Relaxed surfaces of Y2Hf2O5S2 (I4/mmm)

Miller indices refer to the conventional cell with roughly a = 3.9 Å, c = 23.7 Å. A slab's termination, or an adsorbate's site, needn't be the most stable one. Unless it was free, the lattice is the bulk crystal's, which may come from another functional.

A (001) slab (2 Hf, 5 O, 2 S and 2 Y atoms), relaxed in r2SCAN:
11
Lattice="3.9101 0 0 0 3.9101 0 0 0 25.1146" pbc="T T F"
S 0 0 7.615
Y 1.955 1.955 8.534
O 1.955 0 10.035
O 0 1.955 10.035
Hf 0 0 10.612
O 0 0 12.557
Hf 0 0 14.503
O 1.955 0 15.079
O 0 1.955 15.079
Y 1.955 1.955 16.58
S 0 0 17.499
